Relaxed structures from a DFT study of the fcc Cu(111) / C40 TaSi2(0001) junction

They can include metastable forms and reference structures, such as a clean host or a free molecule. Learned potentials proposed many of the starting structures, and made any amorphous part.

The stack (Cu65Si40Ta20), relaxed in r2SCAN under constraints:
125
Lattice="9.3347 0 0 -4.6673 8.0841 0 0 0 33" pbc="T T F"
Cu 5.385 0.207 6.5
Cu 2.872 0.829 6.5
Cu 0.359 1.451 6.5
Cu 7.181 2.073 6.5
Cu 4.667 2.695 6.5
Cu 2.154 3.317 6.5
Cu -0.359 3.938 6.5
Cu 6.462 4.56 6.5
Cu 3.949 5.182 6.5
Cu 1.436 5.804 6.5
Cu -1.077 6.426 6.5
Cu -3.59 7.048 6.5
Cu 3.231 7.67 6.5
Cu 1.436 0.415 8.529
Cu 8.258 1.036 8.529
Cu 5.744 1.658 8.529
Cu 3.231 2.28 8.529
Cu 0.718 2.902 8.529
Cu -1.795 3.524 8.529
Cu 5.026 4.146 8.529
Cu 2.513 4.768 8.529
Cu 0 5.389 8.529
Cu -2.513 6.011 8.529
Cu 4.308 6.633 8.529
Cu 1.795 7.255 8.529
Cu -0.718 7.877 8.529
Cu 6.806 0.581 10.535
Cu 4.315 1.229 10.546
Cu -0.718 2.492 10.54
Cu 6.104 3.097 10.544
Cu 1.111 4.354 10.533
Cu -1.451 4.961 10.544
Cu 5.366 5.623 10.537
Cu -2.174 7.455 10.541
Cu 0 0.014 10.572
Cu 1.794 1.877 10.552
Cu 3.602 3.713 10.564
Cu 2.87 6.215 10.564
Cu 0.337 6.824 10.563
Cu 2.867 0.821 12.533
Cu 7.191 1.974 12.51
Cu -0.283 3.987 12.52
Cu 6.37 4.586 12.524
Cu 5.371 0.171 12.6
Cu 0.372 1.514 12.605
Cu 4.704 2.637 12.609
Cu 2.177 3.324 12.612
Cu 3.953 5.161 12.584
Cu 1.421 5.807 12.604
Cu -1.156 6.401 12.58
Cu -3.605 7.063 12.629
Cu 3.25 7.678 12.61
Cu -1.802 3.512 14.268
Cu 1.466 0.446 14.597
Cu 3.189 2.211 14.586
Cu 2.546 4.812 14.599
Cu 4.272 6.582 14.611
Cu 1.842 7.238 14.597
Cu -0.778 7.877 14.566
Cu 5.969 1.514 14.69
Cu 0.717 3.188 14.732
Cu -0.23 5.508 14.703
Cu -2.745 5.825 14.744
Cu 8.475 1.21 14.768
Cu 5.02 3.845 14.761
Si 2.88 0.803 16.618
Si 2.849 6.218 16.63
Si 5.102 2.178 16.75
Si 7.456 0.713 16.78
Si 0.499 2.112 16.756
Ta -1.807 3.512 16.756
Si 0.62 4.827 16.756
Si 5.239 4.934 16.764
Si -1.748 6.306 16.785
Ta 2.867 3.512 16.913
Ta 0.522 7.548 16.921
Ta -4.139 7.562 16.904
Si 4.024 0.22 19.036
Si 8.684 0.211 19.035
Ta 1.693 1.492 18.999
Ta 6.355 1.491 19.031
Si -0.652 2.78 18.978
Si 4.033 2.774 19.031
Si 1.692 4.248 19.033
Si 6.375 4.242 18.981
Ta -0.633 5.531 19.032
Ta 4.03 5.53 19.003
Si -2.962 6.812 19.035
Si 1.699 6.802 19.036
Si 0.486 0.839 21.225
Si 5.152 0.838 21.237
Si 2.9 2.143 21.232
Si 7.573 2.143 21.232
Ta 0.524 3.508 21.235
Ta 5.199 3.514 21.235
Si -1.85 4.88 21.233
Si 2.822 4.879 21.233
Si 0.571 6.184 21.237
Si 5.237 6.184 21.226
Ta -1.806 7.552 21.248
Ta 2.862 7.555 21.248
Si 2.911 0.845 23.449
Si 7.579 0.845 23.449
Si 0.478 2.135 23.449
Si 5.145 2.135 23.449
Ta -1.806 3.511 23.449
Ta 2.861 3.511 23.449
Si 0.578 4.887 23.449
Si 5.245 4.887 23.449
Si -1.856 6.177 23.449
Si 2.811 6.177 23.449
Ta -4.14 7.553 23.449
Ta 0.528 7.553 23.449
Si 4.028 0.2 25.656
Si 8.695 0.2 25.656
Ta 1.694 1.49 25.656
Ta 6.362 1.49 25.656
Si -0.639 2.779 25.656
Si 4.028 2.779 25.656
Si 1.694 4.242 25.656
Si 6.362 4.242 25.656
Ta -0.639 5.532 25.656
Ta 4.028 5.532 25.656
Si -2.973 6.821 25.656
Si 1.694 6.821 25.656

The stack (Cu65Si40Ta20), relaxed in r2SCAN under constraints:
125
Lattice="9.3347 0 0 -4.6673 8.0841 0 0 0 33" pbc="T T F"
Cu 5.385 0.207 6.5
Cu 2.872 0.829 6.5
Cu 0.359 1.451 6.5
Cu 7.181 2.073 6.5
Cu 4.667 2.695 6.5
Cu 2.154 3.317 6.5
Cu -0.359 3.938 6.5
Cu 6.462 4.56 6.5
Cu 3.949 5.182 6.5
Cu 1.436 5.804 6.5
Cu -1.077 6.426 6.5
Cu -3.59 7.048 6.5
Cu 3.231 7.67 6.5
Cu 1.436 0.415 8.529
Cu 8.258 1.036 8.529
Cu 5.744 1.658 8.529
Cu 3.231 2.28 8.529
Cu 0.718 2.902 8.529
Cu -1.795 3.524 8.529
Cu 5.026 4.146 8.529
Cu 2.513 4.768 8.529
Cu 0 5.389 8.529
Cu -2.513 6.011 8.529
Cu 4.308 6.633 8.529
Cu 1.795 7.255 8.529
Cu -0.718 7.877 8.529
Cu 4.306 1.248 10.54
Cu 1.794 1.853 10.544
Cu 6.137 3.11 10.536
Cu 3.572 3.717 10.543
Cu 1.055 4.381 10.537
Cu 2.851 6.212 10.54
Cu -2.171 7.419 10.536
Cu 4.674 8.067 10.547
Cu 6.82 0.633 10.551
Cu -0.707 2.469 10.564
Cu -1.439 4.972 10.565
Cu 5.361 5.578 10.563
Cu 0.358 6.855 10.572
Cu 2.878 0.728 12.512
Cu 4.742 2.745 12.519
Cu 2.057 3.341 12.524
Cu 3.224 7.661 12.533
Cu 5.394 0.272 12.603
Cu 0.393 1.392 12.608
Cu 7.202 2.079 12.614
Cu -0.36 3.914 12.585
Cu 6.447 4.566 12.606
Cu 3.866 5.156 12.578
Cu 1.419 5.82 12.632
Cu -1.056 6.433 12.613
Cu -3.608 7.007 12.604
Cu 3.226 2.268 14.267
Cu 8.224 0.967 14.59
Cu -1.773 3.57 14.6
Cu -0.033 5.324 14.616
Cu -2.456 6.002 14.604
Cu 4.24 6.63 14.566
Cu 1.819 7.296 14.6
Cu 1.651 0.273 14.688
Cu 5.741 1.939 14.731
Cu 4.806 4.266 14.698
Cu 2.291 4.585 14.74
Cu 0.716 2.606 14.759
Cu -0.509 8.046 14.763
Si -1.466 4.977 16.634
Si 3.231 7.645 16.621
Si 0.786 0.939 16.748
Si 5.516 0.874 16.758
Ta 3.212 2.274 16.756
Si 5.639 3.585 16.757
Si 0.92 3.7 16.761
Si 3.271 5.067 16.787
Si -1.527 7.559 16.779
Ta 7.884 2.272 16.914
Ta 0.88 6.324 16.904
Ta 5.541 6.308 16.92
Ta 2.039 0.251 19.029
Ta 6.712 0.253 18.999
Si -0.282 1.534 19.031
Si 4.366 1.54 18.978
Si 2.06 3.003 18.98
Si 6.711 3.008 19.033
Ta -0.286 4.289 19.003
Ta 4.387 4.292 19.032
Si -2.617 5.562 19.035
Si 2.057 5.572 19.035
Si -0.299 7.056 19.036
Si 4.376 7.064 19.036
Si 3.256 0.903 21.231
Si 7.919 0.903 21.231
Ta 0.883 2.273 21.235
Ta 5.542 2.268 21.235
Si -1.494 3.639 21.233
Si 3.169 3.64 21.232
Si 0.921 4.944 21.226
Si 5.59 4.944 21.236
Ta -1.455 6.314 21.247
Ta 3.212 6.312 21.248
Si -3.831 7.682 21.236
Si 0.838 7.683 21.224
Si 0.829 0.895 23.448
Si 5.496 0.895 23.448
Ta 3.212 2.272 23.448
Ta 7.88 2.272 23.448
Si 0.929 3.648 23.448
Si 5.596 3.648 23.448
Si -1.505 4.937 23.448
Si 3.162 4.937 23.448
Ta 0.879 6.314 23.448
Ta 5.546 6.314 23.448
Si -1.405 7.69 23.448
Si 3.262 7.69 23.448
Ta 2.045 0.251 25.655
Ta 6.713 0.251 25.655
Si -0.288 1.54 25.655
Si 4.379 1.54 25.655
Si 2.045 3.003 25.655
Si 6.713 3.003 25.655
Ta -0.288 4.293 25.655
Ta 4.379 4.293 25.655
Si -2.622 5.582 25.655
Si 2.045 5.582 25.655
Si -0.288 7.045 25.655
Si 4.379 7.045 25.655

The stack (Cu65Si40Ta20), relaxed in r2SCAN under constraints:
125
Lattice="9.3347 0 0 -4.6673 8.0841 0 0 0 33" pbc="T T F"
Cu 5.385 0.207 6.5
Cu 2.872 0.829 6.5
Cu 0.359 1.451 6.5
Cu 7.181 2.073 6.5
Cu 4.667 2.695 6.5
Cu 2.154 3.317 6.5
Cu -0.359 3.938 6.5
Cu 6.462 4.56 6.5
Cu 3.949 5.182 6.5
Cu 1.436 5.804 6.5
Cu -1.077 6.426 6.5
Cu -3.59 7.048 6.5
Cu 3.231 7.67 6.5
Cu 1.436 0.415 8.529
Cu 8.258 1.036 8.529
Cu 5.744 1.658 8.529
Cu 3.231 2.28 8.529
Cu 0.718 2.902 8.529
Cu -1.795 3.524 8.529
Cu 5.026 4.146 8.529
Cu 2.513 4.768 8.529
Cu 0 5.389 8.529
Cu -2.513 6.011 8.529
Cu 4.308 6.633 8.529
Cu 1.795 7.255 8.529
Cu -0.718 7.877 8.529
Cu 9.326 0 10.544
Cu 1.809 1.851 10.534
Cu -0.723 2.454 10.538
Cu 3.605 3.745 10.533
Cu -1.455 4.967 10.535
Cu 2.874 6.229 10.538
Cu 0.33 6.848 10.533
Cu 6.81 0.609 10.56
Cu 4.296 1.242 10.564
Cu 6.108 3.106 10.556
Cu 1.07 4.345 10.562
Cu 5.38 5.582 10.553
Cu -2.15 7.462 10.557
Cu 2.24 3.271 12.528
Cu -0.452 3.881 12.527
Cu 1.425 5.895 12.516
Cu -3.595 7.046 12.543
Cu 5.352 0.188 12.609
Cu 2.876 0.802 12.633
Cu 0.422 1.463 12.576
Cu 7.187 2.055 12.603
Cu 4.66 2.708 12.584
Cu 6.43 4.546 12.614
Cu 3.909 5.224 12.605
Cu -1.095 6.358 12.599
Cu 3.241 7.692 12.603
Cu 1.075 4.354 14.271
Cu 6.764 0.625 14.601
Cu 4.336 1.288 14.616
Cu 6.067 3.053 14.603
Cu 5.414 5.655 14.594
Cu -2.19 7.416 14.604
Cu -4.612 8.078 14.575
Cu 2.016 2.039 14.75
Cu -0.498 2.36 14.704
Cu -1.445 4.681 14.737
Cu 2.642 6.351 14.695
Cu 3.589 4.017 14.76
Cu 0.136 6.659 14.767
Si 5.76 1.646 16.633
Si -3.605 7.061 16.623
Si 1.02 1.558 16.786
Si 3.371 2.93 16.764
Si -1.346 3.038 16.758
Ta 1.081 4.351 16.758
Si 3.507 5.684 16.751
Si -1.223 5.755 16.758
Si 1.153 7.149 16.781
Ta 3.413 0.303 16.906
Ta 8.086 0.316 16.925
Ta 5.743 4.352 16.916
Si 2.236 1.052 19.037
Si 6.91 1.062 19.038
Ta -0.094 2.332 19.034
Ta 4.579 2.335 19.005
Si 2.233 3.622 18.982
Si 6.918 3.616 19.035
Si -0.074 5.084 18.981
Si 4.575 5.09 19.034
Ta -2.419 6.371 19.002
Ta 2.253 6.373 19.032
Si 4.585 7.643 19.038
Si -0.075 7.653 19.037
Si 3.372 1.68 21.228
Si 8.038 1.68 21.239
Si 1.124 2.985 21.235
Si 5.787 2.985 21.235
Ta -1.249 4.356 21.238
Ta 3.41 4.35 21.237
Si 1.036 5.721 21.234
Si 5.709 5.721 21.234
Si -1.212 7.025 21.227
Si 3.457 7.026 21.239
Ta 1.081 0.313 21.251
Ta 5.747 0.309 21.251
Ta 3.414 0.311 23.451
Ta 8.081 0.311 23.451
Si 1.13 1.687 23.451
Si 5.798 1.687 23.451
Si -1.303 2.977 23.451
Si 3.364 2.977 23.451
Ta 1.08 4.353 23.451
Ta 5.748 4.353 23.451
Si -1.203 5.729 23.451
Si 3.464 5.729 23.451
Si -3.637 7.019 23.451
Si 1.03 7.019 23.451
Si 2.247 1.042 25.658
Si 6.914 1.042 25.658
Ta -0.087 2.332 25.658
Ta 4.581 2.332 25.658
Si 2.247 3.621 25.658
Si 6.914 3.621 25.658
Si -0.087 5.084 25.658
Si 4.581 5.084 25.658
Ta -2.42 6.374 25.658
Ta 2.247 6.374 25.658
Si -0.087 7.663 25.658
Si 4.581 7.663 25.658

The stack (Cu64Si40Ta20), relaxed in r2SCAN under constraints:
124
Lattice="9.3347 0 0 -4.6673 8.0841 0 0 0 33" pbc="T T F"
Cu 5.385 0.207 6.5
Cu 2.872 0.829 6.5
Cu 0.359 1.451 6.5
Cu 7.181 2.073 6.5
Cu 4.667 2.695 6.5
Cu 2.154 3.317 6.5
Cu -0.359 3.938 6.5
Cu 6.462 4.56 6.5
Cu 3.949 5.182 6.5
Cu 1.436 5.804 6.5
Cu -1.077 6.426 6.5
Cu -3.59 7.048 6.5
Cu 3.231 7.67 6.5
Cu 1.436 0.415 8.529
Cu 8.258 1.036 8.529
Cu 5.744 1.658 8.529
Cu 3.231 2.28 8.529
Cu 0.718 2.902 8.529
Cu -1.795 3.524 8.529
Cu 5.026 4.146 8.529
Cu 2.513 4.768 8.529
Cu 0 5.389 8.529
Cu -2.513 6.011 8.529
Cu 4.308 6.633 8.529
Cu 1.795 7.255 8.529
Cu -0.718 7.877 8.529
Cu 4.307 1.229 10.547
Cu 1.061 4.346 10.546
Cu -1.453 4.965 10.522
Cu 0.366 6.828 10.526
Cu -2.157 7.474 10.532
Cu 9.326 0.008 10.552
Cu 6.831 0.614 10.558
Cu 1.787 1.861 10.556
Cu -0.733 2.46 10.56
Cu 6.111 3.105 10.559
Cu 3.59 3.727 10.563
Cu 5.394 5.598 10.554
Cu 2.87 6.214 10.558
Cu -0.441 3.912 12.542
Cu -1.083 6.417 12.497
Cu 5.419 0.146 12.564
Cu 2.878 0.843 12.583
Cu 0.327 1.464 12.633
Cu 7.17 2.011 12.638
Cu 4.696 2.656 12.561
Cu 2.114 3.314 12.578
Cu 6.46 4.557 12.6
Cu 3.977 5.218 12.581
Cu 1.429 5.782 12.572
Cu -3.573 7.113 12.562
Cu 3.268 7.678 12.618
Cu 2.578 4.776 14.547
Cu -0.09 5.368 14.521
Cu -2.497 6.082 14.544
Cu -0.727 7.801 14.538
Cu 3.249 2.35 14.551
Cu 0.476 3.016 14.631
Cu 4.995 4.088 14.558
Cu 1.995 7.113 14.629
Cu 1.464 0.707 14.672
Cu 5.74 1.365 14.675
Cu 7.309 3.347 14.68
Cu 4.514 6.863 14.678
Ta 8.248 1.039 16.539
Si 5.96 2.473 16.644
Si 3.568 3.756 16.564
Si -1.067 6.406 16.557
Si -3.455 7.703 16.649
Si 1.338 2.336 16.653
Si -1.017 3.82 16.679
Si 3.504 6.341 16.666
Si 1.157 7.814 16.654
Ta 3.586 1.038 16.842
Ta 1.243 5.077 16.846
Ta 5.916 5.088 16.83
Si 0.054 0.316 18.832
Si 7.111 1.763 18.832
Si 4.758 0.301 18.94
Si 2.408 1.778 18.939
Ta 0.094 3.066 18.922
Ta 4.757 3.05 18.9
Si -2.239 4.333 18.941
Si 2.425 4.33 18.945
Si 0.073 5.833 18.946
Si 4.735 5.831 18.94
Ta -2.258 7.112 18.901
Ta 2.405 7.096 18.92
Ta 1.241 1.034 21.127
Ta 5.925 1.044 21.128
Si -1.128 2.405 21.123
Si 3.543 2.407 21.131
Si 1.291 3.709 21.135
Si 5.958 3.71 21.123
Ta -1.085 5.079 21.147
Ta 3.583 5.083 21.147
Si -3.461 6.452 21.123
Si 1.208 6.452 21.135
Si -1.045 7.756 21.132
Si 3.626 7.757 21.122
Ta 3.582 1.039 23.345
Ta 8.25 1.039 23.345
Si 1.299 2.415 23.345
Si 5.966 2.415 23.345
Si -1.135 3.705 23.345
Si 3.532 3.705 23.345
Ta 1.249 5.081 23.345
Ta 5.916 5.081 23.345
Si -1.035 6.457 23.345
Si 3.633 6.457 23.345
Si -3.469 7.747 23.345
Si 1.199 7.747 23.345
Si 0.082 0.308 25.552
Si 4.749 0.308 25.552
Si 2.416 1.77 25.552
Si 7.083 1.77 25.552
Ta 0.082 3.06 25.552
Ta 4.749 3.06 25.552
Si -2.252 4.35 25.552
Si 2.416 4.35 25.552
Si 0.082 5.813 25.552
Si 4.749 5.813 25.552
Ta -2.252 7.102 25.552
Ta 2.416 7.102 25.552

The stack (Cu64Si40Ta20), relaxed in r2SCAN under constraints:
124
Lattice="9.3347 0 0 -4.6673 8.0841 0 0 0 33" pbc="T T F"
Cu 5.385 0.207 6.5
Cu 2.872 0.829 6.5
Cu 0.359 1.451 6.5
Cu 7.181 2.073 6.5
Cu 4.667 2.695 6.5
Cu 2.154 3.317 6.5
Cu -0.359 3.938 6.5
Cu 6.462 4.56 6.5
Cu 3.949 5.182 6.5
Cu 1.436 5.804 6.5
Cu -1.077 6.426 6.5
Cu -3.59 7.048 6.5
Cu 3.231 7.67 6.5
Cu 1.436 0.415 8.529
Cu 8.258 1.036 8.529
Cu 5.744 1.658 8.529
Cu 3.231 2.28 8.529
Cu 0.718 2.902 8.529
Cu -1.795 3.524 8.529
Cu 5.026 4.146 8.529
Cu 2.513 4.768 8.529
Cu 0 5.389 8.529
Cu -2.513 6.011 8.529
Cu 4.308 6.633 8.529
Cu 1.795 7.255 8.529
Cu -0.718 7.877 8.529
Cu 9.286 0.018 10.534
Cu 6.786 0.612 10.547
Cu -0.748 2.466 10.533
Cu 6.099 3.134 10.521
Cu 3.621 3.759 10.549
Cu 1.089 4.325 10.545
Cu -1.418 4.964 10.52
Cu 4.288 1.234 10.558
Cu 1.804 1.844 10.568
Cu 5.39 5.62 10.551
Cu 2.871 6.212 10.595
Cu 0.366 6.786 10.551
Cu -2.148 7.472 10.568
Cu 5.312 0.079 12.549
Cu 4.719 2.689 12.54
Cu 2.285 3.306 12.543
Cu -0.349 3.867 12.537
Cu 6.519 4.614 12.544
Cu -3.666 7.185 12.526
Cu 0.311 1.5 12.572
Cu 7.078 2.076 12.551
Cu -1.09 6.354 12.57
Cu 3.127 7.721 12.633
Cu 2.888 0.821 12.682
Cu 4.067 5.248 12.67
Cu 1.451 5.659 12.65
Cu 1.307 0.698 14.628
Cu 5.761 1.174 14.617
Cu -1.066 2.209 14.598
Cu 3.506 2.367 14.612
Cu 1.067 3.303 14.577
Cu 5.877 3.584 14.597
Cu -1.09 4.799 14.629
Cu -3.006 6.211 14.566
Cu 2.924 4.848 14.732
Cu 1.631 6.938 14.661
Cu 4.092 7.046 14.724
Cu -0.858 7.542 14.662
Si 0.541 2.187 16.605
Si 5.207 2.31 16.606
Si 2.817 3.531 16.638
Si -1.796 3.57 16.584
Si -1.719 6.248 16.595
Si 0.541 7.724 16.625
Ta 0.58 4.957 16.743
Ta 5.218 4.986 16.747
Si 2.9 6.276 16.653
Si -4.082 7.699 16.653
Ta 2.903 0.911 16.836
Ta 7.552 0.89 16.762
Si 4.087 0.198 18.937
Si 8.748 0.203 18.911
Si 1.731 1.693 18.931
Si 6.408 1.694 18.9
Ta -0.59 2.974 18.899
Ta 4.078 2.97 18.905
Si 1.743 4.244 18.899
Si 6.421 4.247 18.883
Si -0.584 5.718 18.89
Si 4.082 5.719 18.905
Ta -2.912 7.013 18.886
Ta 1.747 7.012 18.891
Ta 0.578 0.934 21.133
Ta 5.252 0.937 21.131
Si 2.873 2.303 21.121
Si 7.541 2.304 21.113
Si 0.622 3.611 21.114
Si 5.296 3.615 21.111
Ta -1.748 4.978 21.121
Ta 2.917 4.977 21.123
Si 0.541 6.345 21.115
Si 5.211 6.347 21.114
Si -1.712 7.65 21.117
Si 2.955 7.65 21.114
Ta 2.913 0.936 23.334
Ta 7.58 0.936 23.334
Si 0.629 2.312 23.334
Si 5.297 2.312 23.334
Si -1.804 3.602 23.334
Si 2.863 3.602 23.334
Ta 0.579 4.978 23.334
Ta 5.247 4.978 23.334
Si -1.704 6.354 23.334
Si 2.963 6.354 23.334
Si -4.138 7.644 23.334
Si 0.529 7.644 23.334
Si 4.08 0.204 25.541
Si 8.747 0.204 25.541
Si 1.746 1.667 25.541
Si 6.413 1.667 25.541
Ta -0.588 2.957 25.541
Ta 4.08 2.957 25.541
Si 1.746 4.246 25.541
Si 6.413 4.246 25.541
Si -0.588 5.709 25.541
Si 4.08 5.709 25.541
Ta -2.921 6.999 25.541
Ta 1.746 6.999 25.541

The stack (Cu64Si40Ta20), relaxed in r2SCAN under constraints:
124
Lattice="9.3347 0 0 -4.6673 8.0841 0 0 0 33" pbc="T T F"
Cu 5.385 0.207 6.5
Cu 2.872 0.829 6.5
Cu 0.359 1.451 6.5
Cu 7.181 2.073 6.5
Cu 4.667 2.695 6.5
Cu 2.154 3.317 6.5
Cu -0.359 3.938 6.5
Cu 6.462 4.56 6.5
Cu 3.949 5.182 6.5
Cu 1.436 5.804 6.5
Cu -1.077 6.426 6.5
Cu -3.59 7.048 6.5
Cu 3.231 7.67 6.5
Cu 1.436 0.415 8.529
Cu 8.258 1.036 8.529
Cu 5.744 1.658 8.529
Cu 3.231 2.28 8.529
Cu 0.718 2.902 8.529
Cu -1.795 3.524 8.529
Cu 5.026 4.146 8.529
Cu 2.513 4.768 8.529
Cu 0 5.389 8.529
Cu -2.513 6.011 8.529
Cu 4.308 6.633 8.529
Cu 1.795 7.255 8.529
Cu -0.718 7.877 8.529
Cu 6.794 0.566 10.545
Cu 4.318 1.225 10.537
Cu -0.716 2.496 10.529
Cu 6.11 3.095 10.531
Cu 1.119 4.355 10.532
Cu -1.45 4.962 10.538
Cu 5.358 5.626 10.538
Cu -2.186 7.455 10.538
Cu 9.317 0.016 10.579
Cu 1.8 1.882 10.553
Cu 3.614 3.718 10.571
Cu 2.869 6.215 10.588
Cu 0.332 6.819 10.562
Cu 2.882 0.817 12.519
Cu 7.196 1.953 12.489
Cu -0.274 3.985 12.506
Cu 6.372 4.583 12.505
Cu 5.348 0.137 12.627
Cu 0.381 1.523 12.579
Cu 4.738 2.619 12.587
Cu 2.203 3.349 12.626
Cu 3.944 5.173 12.623
Cu 1.412 5.833 12.622
Cu -1.161 6.4 12.57
Cu -3.621 7.075 12.625
Cu 3.194 7.669 12.681
Cu -1.808 3.48 14.238
Cu 3.273 2.188 14.544
Cu 1.497 0.498 14.564
Cu 2.483 4.962 14.641
Cu 4.296 6.629 14.61
Cu -0.819 7.802 14.597
Cu 8.543 1.251 14.737
Cu 6.056 1.351 14.653
Cu 0.783 3.201 14.705
Cu 5.049 3.845 14.713
Cu -0.21 5.459 14.653
Cu -2.711 5.817 14.711
Si 3.032 0.827 16.59
Si 3.024 6.253 16.637
Si 7.609 0.702 16.747
Si 0.665 2.088 16.704
Si 5.287 2.167 16.695
Ta -1.629 3.489 16.719
Si 0.802 4.847 16.65
Si 5.426 4.891 16.728
Si -1.572 6.28 16.686
Ta 3.047 3.513 16.844
Ta -3.965 7.541 16.849
Ta 0.708 7.545 16.816
Ta 1.873 1.492 18.944
Si -0.47 2.78 18.928
Si 6.558 4.238 18.932
Ta -0.451 5.533 18.945
Ta 4.21 5.534 18.946
Si 4.205 0.22 18.955
Si 8.86 0.216 18.975
Ta 6.533 1.499 18.987
Si 4.21 2.774 18.972
Si 1.871 4.248 18.963
Si -2.779 6.811 18.975
Si 1.87 6.81 18.967
Si 0.668 0.836 21.168
Si 5.327 0.835 21.176
Si 3.081 2.143 21.171
Si 7.757 2.141 21.176
Ta 0.709 3.508 21.173
Ta 5.382 3.511 21.176
Si -1.663 4.88 21.167
Si 3 4.879 21.17
Si 0.747 6.181 21.168
Si 5.42 6.181 21.166
Ta -1.625 7.551 21.182
Ta 3.04 7.552 21.184
Si 3.092 0.843 23.387
Si 7.759 0.843 23.387
Si 0.658 2.133 23.387
Si 5.325 2.133 23.387
Ta -1.626 3.509 23.387
Ta 3.041 3.509 23.387
Si 0.758 4.885 23.387
Si 5.425 4.885 23.387
Si -1.676 6.175 23.387
Si 2.991 6.175 23.387
Ta -3.96 7.551 23.387
Ta 0.708 7.551 23.387
Si 4.208 0.198 25.594
Si 8.876 0.198 25.594
Ta 1.875 1.488 25.594
Ta 6.542 1.488 25.594
Si -0.459 2.777 25.594
Si 4.208 2.777 25.594
Si 1.875 4.24 25.594
Si 6.542 4.24 25.594
Ta -0.459 5.53 25.594
Ta 4.208 5.53 25.594
Si -2.793 6.819 25.594
Si 1.875 6.819 25.594

The stack (Cu63Si40Ta20), relaxed in r2SCAN under constraints:
123
Lattice="9.3347 0 0 -4.6673 8.0841 0 0 0 33" pbc="T T F"
Cu 5.385 0.207 6.5
Cu 2.872 0.829 6.5
Cu 0.359 1.451 6.5
Cu 7.181 2.073 6.5
Cu 4.667 2.695 6.5
Cu 2.154 3.317 6.5
Cu -0.359 3.938 6.5
Cu 6.462 4.56 6.5
Cu 3.949 5.182 6.5
Cu 1.436 5.804 6.5
Cu -1.077 6.426 6.5
Cu -3.59 7.048 6.5
Cu 3.231 7.67 6.5
Cu 1.436 0.415 8.529
Cu 8.258 1.036 8.529
Cu 5.744 1.658 8.529
Cu 3.231 2.28 8.529
Cu 0.718 2.902 8.529
Cu -1.795 3.524 8.529
Cu 5.026 4.146 8.529
Cu 2.513 4.768 8.529
Cu 0 5.389 8.529
Cu -2.513 6.011 8.529
Cu 4.308 6.633 8.529
Cu 1.795 7.255 8.529
Cu -0.718 7.877 8.529
Cu 6.793 0.611 10.516
Cu -0.706 2.47 10.511
Cu 6.109 3.126 10.531
Cu 3.58 3.737 10.541
Cu 1.096 4.343 10.538
Cu 2.869 6.19 10.546
Cu 4.65 8.071 10.536
Cu 4.294 1.243 10.563
Cu 1.784 1.851 10.582
Cu -1.42 4.968 10.554
Cu 5.388 5.586 10.554
Cu 0.358 6.837 10.567
Cu -2.147 7.454 10.596
Cu 7.195 2.059 12.476
Cu 4.698 2.759 12.526
Cu -0.28 3.856 12.533
Cu 3.148 7.635 12.526
Cu 5.369 0.223 12.593
Cu 0.315 1.377 12.585
Cu 2.194 3.324 12.616
Cu 6.518 4.6 12.593
Cu 3.937 5.171 12.617
Cu 1.446 5.743 12.591
Cu -1.037 6.381 12.64
Cu -3.644 7.06 12.573
Cu 2.816 0.862 12.675
Cu 8.133 0.931 14.546
Cu 5.813 1.798 14.507
Cu -1.676 3.418 14.482
Cu 1.057 2.483 14.602
Cu 3.531 2.603 14.646
Cu 5.185 4.46 14.638
Cu -2.599 6.328 14.607
Cu 4.085 6.686 14.581
Cu 1.602 7.063 14.633
Cu -0.711 7.9 14.554
Cu 0.212 4.958 14.662
Si 7.368 2.075 16.521
Ta 2.686 4.734 16.499
Si 2.6 1.954 16.615
Si 4.986 3.333 16.592
Si 0.274 3.394 16.587
Si 5.109 6.057 16.558
Si 0.409 6.176 16.584
Si -1.968 7.532 16.564
Si 2.755 7.504 16.579
Ta 0.367 0.693 16.73
Ta -1.954 4.769 16.743
Ta 5.041 0.719 16.773
Ta 6.201 2.753 18.837
Si 3.844 4.042 18.773
Si 1.563 5.484 18.768
Ta -0.786 6.783 18.833
Ta 3.886 6.791 18.831
Si -0.801 1.471 18.854
Si 3.854 1.48 18.873
Ta 1.528 2.747 18.864
Si -0.788 4.027 18.857
Si -3.131 5.501 18.853
Si -3.128 8.063 18.868
Si 1.556 8.058 18.874
Si 2.667 6.129 21.046
Ta 2.706 0.719 21.074
Ta 7.376 0.718 21.071
Si 0.328 2.089 21.063
Si 4.999 2.09 21.055
Si -1.917 3.396 21.059
Si 2.754 3.395 21.055
Ta 0.384 4.764 21.055
Ta 5.037 4.757 21.053
Si -2.002 6.13 21.057
Si -4.255 7.43 21.058
Si 0.419 7.431 21.054
Ta 0.373 0.72 23.272
Ta 5.041 0.72 23.272
Si 2.757 2.096 23.272
Si 7.424 2.096 23.272
Si 0.323 3.385 23.272
Si 4.991 3.385 23.272
Ta -1.96 4.762 23.272
Ta 2.707 4.762 23.272
Si 0.423 6.138 23.272
Si 5.091 6.138 23.272
Si -2.01 7.428 23.272
Si 2.657 7.428 23.272
Si -0.794 1.451 25.479
Si 3.874 1.451 25.479
Ta 1.54 2.741 25.479
Ta 6.207 2.741 25.479
Si -0.794 4.03 25.479
Si 3.874 4.03 25.479
Si -3.127 5.493 25.479
Si 1.54 5.493 25.479
Ta -0.794 6.783 25.479
Ta 3.874 6.783 25.479
Si -3.127 8.072 25.479
Si 1.54 8.072 25.479
